Relaxed structures: amorphous Al0.8B0.2O0.33N0.78 on GaN

The learned potential PET-MAD made the insulator by melting and quenching. DFT then relaxed each cell, the stacks only partly.

A periodic stack with two interfaces, and hydrogen caps where the channel is cut (Al60B15Ga120H18N183O27), relaxed in r2SCAN:
423
Lattice="9.5674 5.5237 0 -9.5674 5.5237 0 0 0 48.1795" pbc="T T T"
Ga -6.381 5.477 -0.004
Ga 6.38 5.531 0.01
Ga 9.527 5.514 0.02
Ga 1.602 8.279 0.022
Ga 4.823 8.261 0.155
Ga -1.617 8.309 0.332
N 1.509 4.596 0.55
N -0.059 1.828 0.648
N 3.148 1.822 0.612
N -1.612 4.633 0.556
N 4.74 4.621 0.562
N 3.202 7.325 0.648
N -3.136 1.838 0.651
N -4.745 4.603 0.652
N 7.943 4.653 0.74
N -3.267 7.378 0.672
N 0.009 7.357 0.683
N 1.566 10.131 0.663
Ga -1.593 4.611 2.543
Ga 1.579 4.603 2.527
Ga -3.169 1.84 2.603
Ga -0.006 1.845 2.584
Ga 3.181 1.842 2.562
Ga -7.976 4.606 2.598
Ga -4.776 4.613 2.597
Ga 4.771 4.604 2.552
Ga 0.019 7.348 2.618
Ga 3.188 7.349 2.594
Ga -3.222 7.355 2.612
Ga 7.972 4.628 2.655
N 0 0 3.237
N -4.784 2.762 3.237
N -1.595 2.762 3.237
N 1.595 2.762 3.237
N 4.784 2.762 3.237
N -6.378 5.524 3.237
N -3.189 5.524 3.237
N 0 5.524 3.237
N 3.189 5.524 3.237
N 6.378 5.524 3.237
N -1.595 8.286 3.237
N 1.595 8.286 3.237
Ga 0 0 5.194
Ga -4.784 2.762 5.194
Ga -1.595 2.762 5.194
Ga 1.595 2.762 5.194
Ga 4.784 2.762 5.194
Ga -6.378 5.524 5.194
Ga -3.189 5.524 5.194
Ga 0 5.524 5.194
Ga 3.189 5.524 5.194
Ga 6.378 5.524 5.194
Ga -1.595 8.286 5.194
Ga 1.595 8.286 5.194
N -3.189 1.841 5.834
N 0 1.841 5.834
N 3.189 1.841 5.834
N -7.973 4.603 5.834
N -4.784 4.603 5.834
N -1.595 4.603 5.834
N 1.595 4.603 5.834
N 4.784 4.603 5.834
N 7.973 4.603 5.834
N -3.189 7.365 5.834
N 0 7.365 5.834
N 3.189 7.365 5.834
Ga -3.189 1.841 7.792
Ga 0 1.841 7.792
Ga 3.189 1.841 7.792
Ga -7.973 4.603 7.792
Ga -4.784 4.603 7.792
Ga -1.595 4.603 7.792
Ga 1.595 4.603 7.792
Ga 4.784 4.603 7.792
Ga 7.973 4.603 7.792
Ga -3.189 7.365 7.792
Ga 0 7.365 7.792
Ga 3.189 7.365 7.792
N 0 0 8.432
N -4.784 2.762 8.432
N -1.595 2.762 8.432
N 1.595 2.762 8.432
N 4.784 2.762 8.432
N -6.378 5.524 8.432
N -3.189 5.524 8.432
N 0 5.524 8.432
N 3.189 5.524 8.432
N 6.378 5.524 8.432
N -1.595 8.286 8.432
N 1.595 8.286 8.432
Ga 0 0 10.389
Ga -4.784 2.762 10.389
Ga -1.595 2.762 10.389
Ga 1.595 2.762 10.389
Ga 4.784 2.762 10.389
Ga -6.378 5.524 10.389
Ga -3.189 5.524 10.389
Ga 0 5.524 10.389
Ga 3.189 5.524 10.389
Ga 6.378 5.524 10.389
Ga -1.595 8.286 10.389
Ga 1.595 8.286 10.389
N -3.189 1.841 11.029
N 0 1.841 11.029
N 3.189 1.841 11.029
N -7.973 4.603 11.029
N -4.784 4.603 11.029
N -1.595 4.603 11.029
N 1.595 4.603 11.029
N 4.784 4.603 11.029
N 7.973 4.603 11.029
N -3.189 7.365 11.029
N 0 7.365 11.029
N 3.189 7.365 11.029
H -3.189 1.841 12.049
H 0 1.841 12.049
H 3.189 1.841 12.049
H -7.973 4.603 12.049
H -1.595 4.603 12.049
H 4.784 4.603 12.049
H -3.189 7.365 12.049
H 0 7.365 12.049
H 3.189 7.365 12.049
H -3.189 1.841 16.009
H 0 1.841 16.009
H 3.189 1.841 16.009
H -7.973 4.603 16.009
H -1.595 4.603 16.009
H 4.784 4.603 16.009
H -3.189 7.365 16.009
H 0 7.365 16.009
H 3.189 7.365 16.009
N -3.189 1.841 17.029
N 0 1.841 17.029
N 3.189 1.841 17.029
N -7.973 4.603 17.029
N -4.784 4.603 17.029
N -1.595 4.603 17.029
N 1.595 4.603 17.029
N 4.784 4.603 17.029
N 7.973 4.603 17.029
N -3.189 7.365 17.029
N 0 7.365 17.029
N 3.189 7.365 17.029
Ga 0 0 17.669
Ga -4.784 2.762 17.669
Ga -1.595 2.762 17.669
Ga 1.595 2.762 17.669
Ga 4.784 2.762 17.669
Ga -6.378 5.524 17.669
Ga -3.189 5.524 17.669
Ga 0 5.524 17.669
Ga 3.189 5.524 17.669
Ga 6.378 5.524 17.669
Ga -1.595 8.286 17.669
Ga 1.595 8.286 17.669
N 0 0 19.626
N -4.784 2.762 19.626
N -1.595 2.762 19.626
N 1.595 2.762 19.626
N 4.784 2.762 19.626
N -6.378 5.524 19.626
N -3.189 5.524 19.626
N 0 5.524 19.626
N 3.189 5.524 19.626
N 6.378 5.524 19.626
N -1.595 8.286 19.626
N 1.595 8.286 19.626
Ga -3.189 1.841 20.266
Ga 0 1.841 20.266
Ga 3.189 1.841 20.266
Ga -7.973 4.603 20.266
Ga -4.784 4.603 20.266
Ga -1.595 4.603 20.266
Ga 1.595 4.603 20.266
Ga 4.784 4.603 20.266
Ga 7.973 4.603 20.266
Ga -3.189 7.365 20.266
Ga 0 7.365 20.266
Ga 3.189 7.365 20.266
N -3.189 1.841 22.223
N 0 1.841 22.223
N 3.189 1.841 22.223
N -7.973 4.603 22.223
N -4.784 4.603 22.223
N -1.595 4.603 22.223
N 1.595 4.603 22.223
N 4.784 4.603 22.223
N 7.973 4.603 22.223
N -3.189 7.365 22.223
N 0 7.365 22.223
N 3.189 7.365 22.223
Ga 0 0 22.863
Ga -4.784 2.762 22.863
Ga -1.595 2.762 22.863
Ga 1.595 2.762 22.863
Ga 4.784 2.762 22.863
Ga -6.378 5.524 22.863
Ga -3.189 5.524 22.863
Ga 0 5.524 22.863
Ga 3.189 5.524 22.863
Ga 6.378 5.524 22.863
Ga -1.595 8.286 22.863
Ga 1.595 8.286 22.863
N 0 0 24.82
N -4.784 2.762 24.82
N -1.595 2.762 24.82
N 1.595 2.762 24.82
N 4.784 2.762 24.82
N -6.378 5.524 24.82
N -3.189 5.524 24.82
N 0 5.524 24.82
N 3.189 5.524 24.82
N 6.378 5.524 24.82
N -1.595 8.286 24.82
N 1.595 8.286 24.82
Ga 3.192 7.364 25.446
Ga 0.009 1.832 25.462
Ga -7.977 4.611 25.465
Ga -4.786 4.601 25.454
Ga -1.589 4.607 25.475
Ga 1.595 4.606 25.476
Ga 4.789 4.602 25.478
Ga -6.375 7.365 25.46
Ga -3.189 7.379 25.471
Ga 0.005 7.364 25.473
Ga 6.378 7.352 25.458
Ga -1.586 10.128 25.493
N 0.027 1.826 27.408
N -7.964 4.632 27.403
N -4.764 4.593 27.397
N 1.611 4.603 27.422
N 4.807 4.586 27.441
N 6.406 7.31 27.404
N -6.36 7.359 27.404
N -3.184 7.401 27.438
N 0.04 7.361 27.411
N 3.228 7.363 27.378
N -1.588 4.606 27.465
N -1.553 10.115 27.455
Ga -4.737 2.74 28.024
Ga -1.576 2.733 27.98
Ga -3.197 5.554 28.006
Ga 1.657 8.315 28.008
Ga 1.613 2.753 28.05
Ga 4.761 2.752 28.082
Ga -6.358 5.521 28.061
Ga 0.021 5.529 28.13
Ga 3.215 5.538 28.057
Ga 6.415 5.463 28.13
Ga -1.549 8.267 28.103
Ga -9.542 5.526 28.154
O -1.572 2.374 29.83
O -3.486 5.768 29.855
N 1.821 8.406 29.934
N -4.629 2.739 29.954
N 1.581 2.757 29.986
O 4.443 2.861 30.022
N -6.32 5.544 29.983
N 3.279 5.572 29.999
N 0.267 5.665 30.014
N -1.41 8.191 30.026
N 6.422 5.371 30.113
N -9.496 5.532 30.148
Al 1.738 4.577 30.498
Al 6.461 7.255 30.528
Al 3.342 7.409 30.549
Al 0.308 7.509 30.481
Al 0.004 1.905 30.644
Al -7.843 4.649 30.646
Al -4.727 4.612 30.569
Al 4.763 4.563 30.68
Al -6.504 7.289 30.686
Al -1.48 10.011 30.776
Al -2.573 6.929 30.924
Al -0.24 5.533 31.849
O -1.953 5.507 31.915
N -2.678 1.873 32.339
N -0.284 2.721 32.316
N -4.635 4.439 32.336
O -7.116 6.918 32.339
N 0.462 7.218 32.349
N 1.361 4.652 32.365
O 4.405 4.657 32.354
O 3.277 7.482 32.361
N -3.122 7.901 32.351
N -7.719 4.496 32.542
N -1.239 9.713 32.606
B -1.595 2.744 32.822
Al 2.015 6.343 33.038
B -2.379 8.971 33.023
B 0.724 3.531 33.075
Al -6.031 3.651 33.12
B -7.552 5.868 33.104
Al 0.349 8.922 33.147
Al -3.164 4.985 33.175
B 6.211 6.857 33.365
O -1.993 3.686 33.832
B -3.321 7.524 33.771
Al 5.029 4.516 33.919
N -3.31 6.286 34.399
N 5.668 6.3 34.428
N -3.13 8.927 34.357
N 0.781 3.408 34.508
O -7.856 5.988 34.476
O -6.051 3.792 34.889
N 2.206 6.329 34.885
O 0.918 8.547 34.875
Al -0.924 3.685 35.312
B 1.185 7.21 35.435
N 4.086 4.371 35.527
Al 3.972 6.293 35.539
Al 2.247 3.987 35.606
Al 0.738 1.614 35.659
Al -7.664 4.436 35.715
O -1.249 1.962 35.763
Al 5.892 3.603 36.191
Al -3.292 5.958 36.191
B -5.357 3.632 36.304
Al 6.654 6.827 36.281
O -4.286 4.54 36.523
N -1.428 4.979 36.61
O -8.968 5.521 36.551
N 0.439 6.841 36.58
N 4.77 7.568 36.577
N 1.64 2.792 36.826
N -3.163 7.594 37.017
N 6.572 5.093 37.156
B -0.59 6.067 37.161
N 2.884 9.326 37.162
O -2.668 2.5 37.974
Al -1.79 4.039 38.176
Al 0.724 7.624 38.243
Al -1.942 8.131 38.202
Al 0.277 10.751 38.25
O -0.298 9.092 38.334
Al 5.197 7.661 38.363
Al 1.164 2.51 38.494
B 3.044 8.794 38.469
B 6.384 5.027 38.555
N -0.791 6.58 38.617
N -0.498 3.043 39.039
O -8.047 6.251 38.974
N 2.23 7.791 39.152
N -5.25 3.435 39.357
N 5.96 6.21 39.354
Al -1.863 1.768 39.545
O -2.617 4.908 39.534
O 8.634 5.756 39.526
N -2.852 9.216 39.495
N -5.104 6.642 39.813
Al -4.364 4.97 40.021
Al -6.864 6.618 40.229
N 1.828 2.94 40.285
Al -1.238 5.907 40.256
Al -4.309 8.179 40.336
B 2.885 3.741 40.43
N 4.104 4.201 40.53
Al 3.241 8.026 40.639
Al -1.531 9.995 40.581
Al -0.076 3.278 40.812
Al 5.204 5.585 40.838
N -1.709 2.357 41.394
N -0.245 4.907 41.47
O 4.281 6.862 41.594
N -4.222 4.632 41.909
O 6.793 5.138 41.92
N -1.64 6.835 41.921
O 2.49 8.897 41.926
O -0.31 9.687 41.856
N -7.105 6.166 41.997
N -4.218 7.924 42.262
B -1.076 5.501 42.433
Al -2.838 3.526 42.538
Al -1.89 1.143 42.742
Al -8.67 5.395 42.728
Al -3.408 6.218 42.663
Al -5.961 7.365 42.848
Al -6.012 4.618 42.851
Al -0.541 8.111 42.915
Al 6.231 3.752 43.133
Al 4.617 7.001 43.338
B 3.697 4.251 43.523
N -1.932 4.935 43.528
B 2.096 8.506 43.452
O -0.353 0.965 43.644
N 1.029 7.458 43.649
N -3.211 1.995 43.716
N 2.783 3.317 43.656
N 4.795 5.027 43.748
O -5.101 6.123 43.897
N 1.765 9.95 43.946
N 3.567 8.307 43.996
N -1.898 8.731 44.201
Al -1.662 4.642 45.395
Al 1.311 6.751 45.354
Al -0.119 1.662 45.514
Al -3.135 1.872 45.596
Al 2.636 3.429 45.574
Al -1.806 7.195 45.635
Al 4.786 4.734 45.734
Al -4.922 6.384 45.663
Al 3.57 8.82 45.747
Al -1.65 9.966 45.704
Al 1.498 10.148 45.725
N -0.333 5.94 46.009
N -1.6 2.812 46.067
N 4.458 2.816 46.107
N 2.977 5.296 46.064
N -3.116 5.858 46.104
N 1.315 2.479 46.212
N 6.413 5.549 46.173
N -0.131 10.946 46.231
N -6.252 5.164 46.284
N 1.83 8.319 46.33
O 5.031 8.129 46.439
O -1.688 8.534 46.711
Ga 3.088 5.512 48.032
Ga -0.058 5.589 47.999
Ga 1.508 2.697 48.086
Ga -1.578 2.793 48.09
Ga 4.712 2.766 48.091
Ga -3.198 5.576 48.083

A periodic stack with two interfaces, and hydrogen caps where the channel is cut (Al60B15Ga120H18N183O27), relaxed in r2SCAN:
423
Lattice="9.5674 5.5237 0 -9.5674 5.5237 0 0 0 48.4779" pbc="T T T"
Ga -1.615 2.716 0.039
Ga 1.555 2.71 0.013
Ga -6.399 5.463 0.045
Ga 6.421 5.47 0.017
Ga 3.134 5.442 0.144
Ga -0.02 5.468 0.074
Ga -1.603 8.231 0.081
N -0.041 1.774 0.643
N -4.802 4.51 0.567
N -1.654 4.561 0.634
N 4.798 4.55 0.647
N -6.382 7.32 0.629
N -3.211 7.315 0.61
N 3.174 7.315 0.611
N 6.346 7.329 0.593
N 1.541 4.533 0.735
N -0.034 7.312 0.688
N -1.56 10.065 0.651
N 1.587 10.111 0.671
Ga -0.005 1.83 2.59
Ga -7.978 4.606 2.598
Ga -4.783 4.584 2.553
Ga -1.606 4.6 2.592
Ga 1.584 4.593 2.642
Ga 4.791 4.592 2.596
Ga -6.377 7.363 2.586
Ga -3.195 7.358 2.584
Ga 0 7.362 2.616
Ga 3.193 7.371 2.572
Ga 6.366 7.367 2.566
Ga -1.582 10.124 2.6
N 0 0 3.237
N -4.784 2.762 3.237
N -1.595 2.762 3.237
N 1.595 2.762 3.237
N 4.784 2.762 3.237
N -6.378 5.524 3.237
N -3.189 5.524 3.237
N 0 5.524 3.237
N 3.189 5.524 3.237
N 6.378 5.524 3.237
N -1.595 8.286 3.237
N 1.595 8.286 3.237
Ga 0 0 5.194
Ga -4.784 2.762 5.194
Ga -1.595 2.762 5.194
Ga 1.595 2.762 5.194
Ga 4.784 2.762 5.194
Ga -6.378 5.524 5.194
Ga -3.189 5.524 5.194
Ga 0 5.524 5.194
Ga 3.189 5.524 5.194
Ga 6.378 5.524 5.194
Ga -1.595 8.286 5.194
Ga 1.595 8.286 5.194
N -3.189 1.841 5.835
N 0 1.841 5.835
N 3.189 1.841 5.835
N -7.973 4.603 5.835
N -4.784 4.603 5.835
N -1.595 4.603 5.835
N 1.595 4.603 5.835
N 4.784 4.603 5.835
N 7.973 4.603 5.835
N -3.189 7.365 5.835
N 0 7.365 5.835
N 3.189 7.365 5.835
Ga -3.189 1.841 7.792
Ga 0 1.841 7.792
Ga 3.189 1.841 7.792
Ga -7.973 4.603 7.792
Ga -4.784 4.603 7.792
Ga -1.595 4.603 7.792
Ga 1.595 4.603 7.792
Ga 4.784 4.603 7.792
Ga 7.973 4.603 7.792
Ga -3.189 7.365 7.792
Ga 0 7.365 7.792
Ga 3.189 7.365 7.792
N 0 0 8.432
N -4.784 2.762 8.432
N -1.595 2.762 8.432
N 1.595 2.762 8.432
N 4.784 2.762 8.432
N -6.378 5.524 8.432
N -3.189 5.524 8.432
N 0 5.524 8.432
N 3.189 5.524 8.432
N 6.378 5.524 8.432
N -1.595 8.286 8.432
N 1.595 8.286 8.432
Ga 0 0 10.389
Ga -4.784 2.762 10.389
Ga -1.595 2.762 10.389
Ga 1.595 2.762 10.389
Ga 4.784 2.762 10.389
Ga -6.378 5.524 10.389
Ga -3.189 5.524 10.389
Ga 0 5.524 10.389
Ga 3.189 5.524 10.389
Ga 6.378 5.524 10.389
Ga -1.595 8.286 10.389
Ga 1.595 8.286 10.389
N -3.189 1.841 11.029
N 0 1.841 11.029
N 3.189 1.841 11.029
N -7.973 4.603 11.029
N -4.784 4.603 11.029
N -1.595 4.603 11.029
N 1.595 4.603 11.029
N 4.784 4.603 11.029
N 7.973 4.603 11.029
N -3.189 7.365 11.029
N 0 7.365 11.029
N 3.189 7.365 11.029
H -3.189 1.841 12.049
H 0 1.841 12.049
H 3.189 1.841 12.049
H -7.973 4.603 12.049
H -1.595 4.603 12.049
H 4.784 4.603 12.049
H -3.189 7.365 12.049
H 0 7.365 12.049
H 3.189 7.365 12.049
H -3.189 1.841 16.009
H 0 1.841 16.009
H 3.189 1.841 16.009
H -7.973 4.603 16.009
H -1.595 4.603 16.009
H 4.784 4.603 16.009
H -3.189 7.365 16.009
H 0 7.365 16.009
H 3.189 7.365 16.009
N -3.189 1.841 17.029
N 0 1.841 17.029
N 3.189 1.841 17.029
N -7.973 4.603 17.029
N -4.784 4.603 17.029
N -1.595 4.603 17.029
N 1.595 4.603 17.029
N 4.784 4.603 17.029
N 7.973 4.603 17.029
N -3.189 7.365 17.029
N 0 7.365 17.029
N 3.189 7.365 17.029
Ga 0 0 17.669
Ga -4.784 2.762 17.669
Ga -1.595 2.762 17.669
Ga 1.595 2.762 17.669
Ga 4.784 2.762 17.669
Ga -6.378 5.524 17.669
Ga -3.189 5.524 17.669
Ga 0 5.524 17.669
Ga 3.189 5.524 17.669
Ga 6.378 5.524 17.669
Ga -1.595 8.286 17.669
Ga 1.595 8.286 17.669
N 0 0 19.626
N -4.784 2.762 19.626
N -1.595 2.762 19.626
N 1.595 2.762 19.626
N 4.784 2.762 19.626
N -6.378 5.524 19.626
N -3.189 5.524 19.626
N 0 5.524 19.626
N 3.189 5.524 19.626
N 6.378 5.524 19.626
N -1.595 8.286 19.626
N 1.595 8.286 19.626
Ga -3.189 1.841 20.266
Ga 0 1.841 20.266
Ga 3.189 1.841 20.266
Ga -7.973 4.603 20.266
Ga -4.784 4.603 20.266
Ga -1.595 4.603 20.266
Ga 1.595 4.603 20.266
Ga 4.784 4.603 20.266
Ga 7.973 4.603 20.266
Ga -3.189 7.365 20.266
Ga 0 7.365 20.266
Ga 3.189 7.365 20.266
N -3.189 1.841 22.223
N 0 1.841 22.223
N 3.189 1.841 22.223
N -7.973 4.603 22.223
N -4.784 4.603 22.223
N -1.595 4.603 22.223
N 1.595 4.603 22.223
N 4.784 4.603 22.223
N 7.973 4.603 22.223
N -3.189 7.365 22.223
N 0 7.365 22.223
N 3.189 7.365 22.223
Ga 0 0 22.863
Ga -4.784 2.762 22.863
Ga -1.595 2.762 22.863
Ga 1.595 2.762 22.863
Ga 4.784 2.762 22.863
Ga -6.378 5.524 22.863
Ga -3.189 5.524 22.863
Ga 0 5.524 22.863
Ga 3.189 5.524 22.863
Ga 6.378 5.524 22.863
Ga -1.595 8.286 22.863
Ga 1.595 8.286 22.863
N 0 0 24.82
N -4.784 2.762 24.82
N -1.595 2.762 24.82
N 1.595 2.762 24.82
N 4.784 2.762 24.82
N -6.378 5.524 24.82
N -3.189 5.524 24.82
N 0 5.524 24.82
N 3.189 5.524 24.82
N 6.378 5.524 24.82
N -1.595 8.286 24.82
N 1.595 8.286 24.82
Ga 0.009 1.841 25.446
Ga -6.374 7.364 25.449
Ga -3.176 7.378 25.45
Ga -3.203 1.855 25.49
Ga -7.957 4.607 25.489
Ga -4.782 4.6 25.501
Ga -1.598 4.621 25.461
Ga 1.595 4.613 25.48
Ga 4.782 4.622 25.455
Ga 7.976 4.604 25.477
Ga 0 7.38 25.461
Ga 3.191 7.364 25.47
N 0.038 1.877 27.386
N 3.228 1.888 27.388
N 1.582 4.643 27.441
N -1.611 4.684 27.422
N 4.793 4.697 27.402
N 8.004 4.657 27.42
N 0.016 7.441 27.384
N 3.195 7.373 27.389
N -3.147 7.456 27.373
N -3.204 1.931 27.463
N -7.891 4.646 27.468
N -4.756 4.636 27.474
Ga 4.823 2.866 27.948
Ga -1.562 2.838 27.95
Ga 1.625 2.8 28.018
Ga 0.057 0.033 28.058
Ga -6.299 5.601 28.121
Ga -3.183 5.636 28.07
Ga -0.019 5.621 28.072
Ga 3.18 5.566 28.116
Ga 6.406 5.598 28.056
Ga -1.546 8.336 28.122
Ga 1.632 8.287 28.06
Ga -4.851 2.802 28.212
O -1.245 2.761 29.803
O 1.902 2.674 29.904
N 4.848 2.889 29.933
N -0.127 5.765 29.947
N -3.44 6.21 29.922
N 0.146 0.09 30.001
N 6.441 5.666 30.001
B -4.721 6.96 30.039
N 1.624 8.208 29.995
N 3.145 5.476 30.083
N -5.956 6.086 30.127
N 4.261 8.203 30.084
N -1.479 8.456 30.08
Al -1.46 1.058 30.44
Al 6.486 3.793 30.561
Al 1.521 6.389 30.64
B 2.935 8.702 30.559
Al 0.153 9.31 30.649
Al 1.733 1.029 30.704
Al 3.218 3.69 30.665
Al 4.714 6.484 30.65
Al -0.679 4.204 30.799
Al -1.508 6.716 31.002
B -3.41 5.348 31.086
B -5.693 5.132 31.292
N -6.782 4.232 31.557
N -2.149 4.944 31.631
N -4.496 5.25 32.016
O -1.474 1.59 32.105
N 0.589 3.984 32.087
O -3.079 9.167 32.309
O 3.677 3.641 32.362
O 5.113 6.193 32.368
N 1.43 1.099 32.511
N 1.152 6.528 32.474
N 0.198 9.14 32.548
B 0.172 7.596 32.723
Al 0.083 2.332 32.809
Al -7.947 4.792 32.933
B 1.074 5.057 32.905
N -1.214 7.246 33.012
Al 6.623 6.882 33.113
Al 5.26 4.56 33.233
Al -3.186 4.707 33.189
Al -1.602 9.201 33.505
O -3.24 3.002 33.713
Al 2.875 3.224 33.911
N 6.949 5.385 34.129
N 1.705 4.648 34.227
N -0.54 2.87 34.445
O 4.42 3.817 34.648
O -5.541 6.233 34.733
Al -1.159 6.787 34.843
N -7.597 4.825 34.862
N -2.584 5.326 34.941
B -6.872 6.128 34.907
O 2.059 1.863 35.147
Al -2.188 3.351 35.146
Al 2.186 5.994 35.432
N -1.122 8.692 35.356
Al 0.242 4.324 35.488
N 3.332 7.403 35.582
Al 0.305 1.888 35.72
Al -4.174 5.968 35.83
Al 7.269 5.878 35.871
N 0.312 6.13 35.922
Al 3.064 9.157 35.927
Al 0.331 9.83 35.988
O -2.82 2.133 36.264
Al 4.755 3.97 36.367
N -0.426 0.412 36.521
O -4.92 4.349 36.484
O -3.952 7.693 36.493
B 3.933 6.671 36.655
N 3.367 5.239 36.832
Al -2.342 8.584 36.874
N -0.233 3.24 36.958
N 6.337 4.718 36.989
O 1.592 9.132 37.129
Al -3.908 3.126 37.459
Al 0.183 6.769 37.688
N 4.671 7.143 37.824
Al -0.465 1.532 38.108
N -1.304 7.775 38.08
Al 5.969 5.839 38.415
N -2.783 4.062 38.52
Al -0.894 4.029 38.58
B 1.566 8.712 38.56
Al 3.259 5.935 38.687
N 1.72 7.28 38.778
B -1.676 6.728 39
N -0.514 5.727 39.122
N 7.619 6.345 39.109
B -3.518 5.127 39.212
N 0.377 2.563 39.413
N -4.969 5.161 39.544
O 4.781 5.217 39.5
N 1.417 9.741 39.526
N -2.947 6.439 39.556
O 2.149 4.918 39.684
O 3.906 2.76 40.091
Al 2.122 3.187 40.071
Al -6.569 4.839 40.089
Al 0.922 6.176 40.214
B 8.095 6.14 40.324
Al -4.543 6.848 40.332
Al 4.828 4.219 40.966
Al -0.085 2.544 41.194
Al 0.615 10.128 41.193
N -0.712 0.615 41.457
O 6.416 3.796 41.516
O -7.252 5.377 41.635
N 1.548 3.166 41.818
O -1.403 3.471 41.787
N -0.312 8.838 42.001
N 0.967 6.226 42.078
N 3.976 5.211 42.192
N -4.72 6.688 42.16
Al 2.247 4.88 42.5
Al -1.98 8.863 42.712
Al -6.186 5.92 43.048
B -3.86 7.15 43.033
Al 0.844 7.971 43.075
Al 8.193 6.141 43.289
Al 4.697 6.441 43.251
Al -1.838 3.082 43.39
Al -0.028 5.465 43.512
Al 1.395 2.652 43.576
N 6.579 7.135 43.681
N -2.968 7.638 43.918
N -0.329 1.961 44.044
N 3.472 7.723 43.966
B 3.132 9.128 43.969
N 1.717 9.42 43.996
N -5.381 4.592 44.06
O 7.912 4.59 44.116
N 2.659 1.569 44.21
N 1.411 4.459 44.191
O -1.509 4.617 44.242
O -0.093 7.055 44.342
N 4.554 5.941 45.04
B 3.978 7.268 45.197
Al 6.119 6.838 45.526
Al -4.799 4.504 45.733
Al -3.234 7.315 45.71
Al 1.495 9.955 45.725
Al -0.027 1.774 45.856
Al -6.493 7.28 45.896
Al -1.557 10.021 45.886
Al 1.534 4.458 45.993
Al -1.594 4.605 46.002
Al 0.066 7.249 46.047
Al 4.709 4.544 46.124
N 4.797 8.165 46.28
N -3.235 5.484 46.42
N -4.805 8.172 46.433
N -0.024 11.001 46.433
O -1.657 8.186 46.487
N 1.497 2.633 46.594
O -1.486 2.823 46.571
N 6.499 5.289 46.607
O -6.399 5.444 46.58
N -0.023 5.452 46.64
N 1.295 8.388 46.658
O 3.059 4.916 46.851
Ga 4.736 8.172 48.267
Ga -3.239 5.479 48.397
Ga -4.802 8.232 48.414
Ga 0.019 10.985 48.397
Ga 1.564 8.261 48.46
